Relaxed crystal structures

Fe2Co2Al (R-3m), relaxed in r2SCAN:
{"group": "R-3m", "cell": {"a": 4.003, "c": 24.805}, "sites": [["Fe", "3a", 0, 0, 0], ["Al", "6c", 0, 0, 0.1016], ["Co", "6c", 0, 0, 0.1995], ["Fe", "6c", 0, 0, 0.2983], ["Co", "6c", 0, 0, 0.3983], ["Fe", "3b", 0, 0, 0.5]]}

Fe3CoAl (R-3m), relaxed in r2SCAN:
{"group": "R-3m", "cell": {"a": 4.045, "c": 24.886}, "sites": [["Fe", "3a", 0, 0, 0], ["Al", "6c", 0, 0, 0.1025], ["Co", "6c", 0, 0, 0.1999], ["Fe", "6c", 0, 0, 0.2979], ["Fe", "6c", 0, 0, 0.3966], ["Fe", "3b", 0, 0, 0.5]]}
